Relaxed structures: Fm-3m CoSi2(110) on Cc Cu2GeSe3(010)

2 cells of CoSi2(110) on 1 of Cu2GeSe3(010), with [1-12] along [100]; the film is strained by +4.8% and +3.9% in the plane and −4.6% along its normal. The learned potential PET-MAD placed the film on the substrate, for up to three pairs of terminations. DFT then relaxed up to 6 Å on each side of the interface, with the rest of the substrate held and the rest of the film rigid, and the same atoms of each slab alone.

The interface (14 Co, 16 Cu, 8 Ge, 24 Se and 28 Si atoms), relaxed in r2SCAN+rVV10:
90
Lattice="6.7544 0 0 2.2289 6.4211 0 0 0 48" pbc="T T F"
Se 4.342 0.842 6.829
Se 2.066 3.983 6.924
Ge 4.053 3.005 7.594
Cu 8.474 6.187 7.721
Cu 3.401 0.118 8.923
Cu 7.79 3.293 9
Se 5.524 4.112 9.032
Se 1.08 0.874 9.068
Ge 6.646 0.155 10.969
Se 4.372 0.816 11.009
Cu 4.47 3.204 10.995
Se 2.186 4.075 10.993
Cu 3.364 0 13.006
Se 1.094 0.86 12.998
Ge 7.739 3.352 13.023
Se 5.472 4.036 12.997
Cu 6.667 0.034 14.913
Se 2.169 4.075 14.94
Se 4.432 0.865 14.953
Cu 4.404 3.244 14.98
Ge 3.247 0.141 16.87
Se 0.981 0.826 16.896
Cu 7.855 3.211 16.887
Se 5.585 4.07 16.895
Cu 6.741 0 18.898
Se 4.471 0.86 18.89
Ge 4.362 3.352 18.914
Se 2.095 4.036 18.888
Cu 3.29 0.034 20.804
Se 1.054 0.865 20.844
Se 5.546 4.075 20.832
Cu 7.782 3.244 20.872
Ge 6.624 0.141 22.761
Se 4.358 0.826 22.788
Cu 4.478 3.211 22.778
Se 2.208 4.07 22.786
Se 5.484 4.082 24.737
Cu 3.297 0.032 24.761
Se 1.067 0.865 24.792
Ge 7.739 3.374 24.831
Se 4.454 0.851 26.651
Cu 4.461 3.23 26.663
Cu 8.874 6.378 26.691
Se 2.211 3.991 26.775
Se 1.189 0.392 28.705
Se 5.637 3.628 28.716
Ge 3.63 0.903 28.867
Cu 7.906 4.269 28.936
Co 4.782 2.139 30.485
Si 2.603 3.106 30.55
Co 2.61 5.384 30.532
Si 7.175 6.129 30.556
Si 6.917 1.296 30.656
Si 4.691 4.486 30.657
Si 3.663 1.338 32.317
Co 1.424 2.203 32.264
Si 5.952 3.027 32.345
Co 5.934 5.387 32.287
Si 3.714 6.261 32.349
Si 8.176 4.559 32.353
Si 7.031 1.349 34.123
Co 4.813 2.182 34.144
Si 2.604 3.03 34.113
Si 4.763 4.551 34.128
Si 7.105 6.246 34.12
Co 2.564 5.403 34.154
Si 3.631 1.336 35.938
Co 1.443 2.19 35.938
Si 6.007 3.044 35.938
Si 8.123 4.547 35.938
Co 5.934 5.401 35.938
Si 3.744 6.255 35.938
Si 7.013 1.338 37.714
Co 4.819 2.189 37.71
Si 2.628 3.043 37.714
Si 4.75 4.549 37.714
Co 2.556 5.399 37.71
Si 7.119 6.253 37.714
Si 3.635 1.338 39.516
Co 1.443 2.188 39.532
Si 6.005 3.043 39.517
Si 8.127 4.549 39.516
Co 5.935 5.399 39.532
Si 3.743 6.253 39.517
Si 6.94 1.29 41.202
Co 4.818 2.192 41.217
Si 2.695 3.096 41.199
Si 4.677 4.5 41.202
Co 2.555 5.403 41.217
Si 7.187 6.307 41.199

The strained slab of Fm-3m CoSi2(110) alone (14 Co and 28 Si atoms), relaxed in r2SCAN+rVV10:
42
Lattice="6.7544 0 0 2.2289 6.4211 0 0 0 24" pbc="T T F"
Si 6.945 1.294 6.711
Co 4.813 2.191 6.66
Si 2.681 3.088 6.711
Si 4.683 4.505 6.711
Co 2.551 5.402 6.66
Si 7.173 6.299 6.711
Si 3.639 1.346 8.404
Co 1.436 2.191 8.382
Si 5.988 3.036 8.404
Si 8.131 4.556 8.404
Co 5.928 5.402 8.382
Si 3.725 6.247 8.404
Si 7.007 1.336 10.205
Co 4.814 2.191 10.204
Si 2.62 3.045 10.204
Si 4.744 4.547 10.205
Co 2.551 5.401 10.204
Si 7.112 6.256 10.204
Si 3.626 1.337 12.002
Co 1.437 2.19 12.002
Si 6.002 3.044 12.002
Si 8.118 4.547 12.002
Co 5.929 5.401 12.002
Si 3.739 6.255 12.002
Si 7.008 1.339 13.777
Co 4.814 2.189 13.774
Si 2.622 3.043 13.778
Si 4.745 4.549 13.777
Co 2.551 5.399 13.774
Si 7.114 6.254 13.778
Si 3.63 1.339 15.58
Co 1.437 2.189 15.595
Si 6 3.043 15.581
Si 8.122 4.549 15.58
Co 5.929 5.399 15.595
Si 3.737 6.254 15.581
Si 6.934 1.29 17.266
Co 4.813 2.193 17.28
Si 2.69 3.097 17.263
Si 4.671 4.501 17.266
Co 2.55 5.403 17.28
Si 7.182 6.307 17.263
